Relaxed surfaces of TeZr3O8 (P-1)

Miller indices refer to the conventional cell with roughly a = 7.0 Å, b = 5.3 Å, c = 8.0 Å, alpha = 90.0°, beta = 88.4°, gamma = 90.0°. A slab's termination, or an adsorbate's site, needn't be the most stable one. Unless it was free, the lattice is the bulk crystal's, which may come from another functional.

A (100) slab (32 O, 4 Te and 12 Zr atoms), relaxed in r2SCAN:
48
Lattice="5.3222 0 0 0.0482 7.9927 0 0 0 28.6993" pbc="T T F"
Te 5.191 2.021 7.713
O 1.48 0.769 7.869
O 3.603 3.378 7.854
O 0.811 3.191 8.887
O 3.841 6.112 8.953
Zr 2.619 4.453 9.146
O 4.384 1.192 9.236
Zr 2.614 7.834 9.252
O 1.302 6.216 9.406
O 4.001 4.072 10.626
O 1.556 0.903 10.653
Zr 5.074 5.928 10.702
Zr 0.247 2.424 10.953
O 1.422 4.193 11.099
O 3.638 7.312 11.214
O 3.964 1.993 12.17
O 0.954 6.925 12.331
Zr 2.493 0.41 12.605
Zr 2.866 3.773 12.604
O 1.419 2.245 12.745
O 4.55 5.095 12.78
O 1.856 4.913 14.041
Te 0.261 6.203 13.993
O 3.908 7.791 14.09
O 1.462 0.202 14.61
Te 5.11 1.789 14.707
O 3.514 3.08 14.659
O 0.821 2.898 15.919
O 3.952 5.747 15.954
Zr 2.505 4.22 16.095
Zr 2.877 7.582 16.095
O 4.416 1.067 16.368
O 1.407 6 16.529
O 1.732 0.68 17.485
O 3.948 3.799 17.6
Zr 5.123 5.569 17.747
Zr 0.297 2.065 17.997
O 3.815 7.09 18.046
O 1.369 3.92 18.074
O 4.069 1.777 19.293
Zr 2.757 0.159 19.447
O 0.986 6.801 19.463
Zr 2.752 3.54 19.554
O 1.53 1.88 19.747
O 4.559 4.802 19.812
O 1.767 4.615 20.845
O 3.89 7.224 20.83
Te 0.18 5.971 20.986

A (210) slab (64 O, 8 Te and 24 Zr atoms), relaxed in r2SCAN:
96
Lattice="7.9928 0 0 -0.2394 12.7238 0 0 0 26.2322" pbc="T T F"
O 0.857 6.05 7.546
O 7.354 1.935 7.641
O 4.631 12.052 7.777
O 5.617 6.429 7.877
O 0.42 8.894 7.943
O 3.641 9.235 7.908
O 4.454 2.131 8.065
O 1.54 12.083 8.141
Te 1.566 4.533 8.385
Zr 7.38 7.241 8.472
Te 6.01 3.036 8.592
Zr 1.865 10.032 8.62
Zr 3.521 0.427 8.726
Zr 4.173 7.393 8.838
Zr 0.204 0.637 8.953
Zr 5.204 10.575 8.975
O 5.838 8.588 9.157
O 2.897 5.527 9.335
O 6.941 11.622 9.341
O 1.882 1.77 9.352
O 0.122 4.487 9.586
O 3.401 11.252 9.864
O 6.584 1.823 9.981
O 2.6 8.446 9.96
O 7.685 6.893 10.443
O 4.95 3.711 10.517
O 0.868 10.183 10.543
O 3.931 0.917 10.756
O 4.663 6.689 10.834
O 0.651 0.337 11.049
O 5.494 10.472 11.107
O 1.867 3.763 11.296
Zr 2.117 1.751 11.488
Zr 3.595 4.875 11.509
Te 1.583 8.694 11.591
Zr 7.331 11.333 11.556
Zr 0.231 5.114 11.701
Te 6.042 7.838 11.722
Zr 3.986 11.727 11.828
Zr 5.632 2.175 11.875
O 5.998 0.097 12.119
O 1.947 6.16 12.17
O 7.143 3.469 12.323
O 2.869 9.919 12.399
O 3.805 2.92 12.689
O 7.642 9.375 12.666
O 6.711 6.358 12.767
O 2.849 0.192 12.893
O 4.936 8.09 13.339
O 1.075 1.923 13.465
O 3.981 5.362 13.544
O -0.096 11.63 13.566
O 4.677 11.086 13.834
O 0.642 4.813 13.91
O 5.839 2.121 14.062
O 1.788 8.184 14.113
Zr 2.154 6.107 14.357
Zr 3.56 9.279 14.404
Te 1.744 0.444 14.51
Zr 7.554 3.168 14.531
Te 5.963 12.312 14.641
Zr 4.19 3.407 14.723
Zr 5.669 6.531 14.745
Zr 0.215 9.673 14.676
O 5.918 4.519 14.936
O 2.052 10.534 15.125
O 7.135 7.945 15.183
O 3.123 1.593 15.398
O 3.855 7.365 15.476
O 2.835 4.571 15.715
O 6.678 10.822 15.689
O 0.1 1.388 15.789
O 1.201 6.459 16.251
O 4.946 12.559 16.272
O 4.145 9.753 16.368
O 7.663 3.795 16.646
O 4.888 2.755 16.897
O 5.903 6.512 16.881
O 0.605 9.384 16.891
O 1.708 12.417 17.075
Zr 7.581 7.645 17.28
Zr 2.342 10.431 17.257
Zr 3.612 0.889 17.394
Zr 4.264 7.855 17.507
Te 1.775 5.245 17.64
Zr 5.681 10.974 17.612
Zr 0.405 1.041 17.76
Te 6.22 3.749 17.847
O 6.006 8.923 18.091
O 3.332 6.151 18.167
O 3.905 11.77 18.324
O 7.126 12.112 18.29
O 2.168 1.852 18.355
O 2.915 8.954 18.455
O 0.432 6.347 18.591
O 6.929 2.232 18.686
